Relaxed surfaces of YTlTe4 (I4/mcm)

Miller indices refer to the conventional cell with roughly a = 6.8 Å, c = 17.0 Å. A slab's termination, or an adsorbate's site, needn't be the most stable one. Unless it was free, the lattice is the bulk crystal's, which may come from another functional.

A (001) slab (16 Te, 4 Tl and 4 Y atoms), relaxed in r2SCAN+rVV10:
24
Lattice="6.8095 0 0 0 6.8095 0 0 0 32.4327" pbc="T T F"
Tl 0 0 7.947
Te 4.428 0.952 10.09
Te 0.952 2.381 10.09
Te 5.857 4.428 10.09
Te 2.381 5.857 10.09
Y 3.405 3.405 11.859
Y 0 0 11.991
Te 2.455 1.026 13.769
Te 5.784 2.455 13.769
Te 1.026 4.354 13.769
Te 4.354 5.784 13.769
Tl 0 0 16.206
Tl 3.405 3.405 16.227
Te 2.379 0.949 18.664
Te 5.86 2.379 18.664
Te 0.949 4.43 18.664
Te 4.43 5.86 18.664
Y 3.405 3.405 20.441
Y 0 0 20.574
Te 4.357 1.024 22.343
Te 1.024 2.452 22.343
Te 5.786 4.357 22.343
Te 2.452 5.786 22.343
Tl 3.405 3.405 24.486

A (001) slab (16 Te, 4 Tl and 4 Y atoms), relaxed in r2SCAN+rVV10 with the first 8 atoms held:
24
Lattice="6.8095 0 0 0 6.8095 0 0 0 29.9881" pbc="T T F"
Y 0 0 11.933
Y 3.405 3.405 11.933
Te 4.393 0.988 13.772
Te 0.988 2.416 13.772
Te 5.821 4.393 13.772
Te 2.416 5.821 13.772
Tl 0 0 16.216
Tl 3.405 3.405 16.216
Tl 0 0 7.984
Tl 3.405 3.405 7.984
Te 2.379 1.026 10.048
Te 5.783 2.379 10.048
Te 1.026 4.431 10.048
Te 4.431 5.783 10.048
Te 4.391 0.987 18.55
Te 0.987 2.418 18.55
Te 5.823 4.391 18.55
Te 2.418 5.823 18.55
Y 0 0 20.479
Y 3.405 3.405 20.479
Te 2.416 0.989 22.286
Te 5.821 2.416 22.286
Te 0.989 4.394 22.286
Te 4.394 5.821 22.286
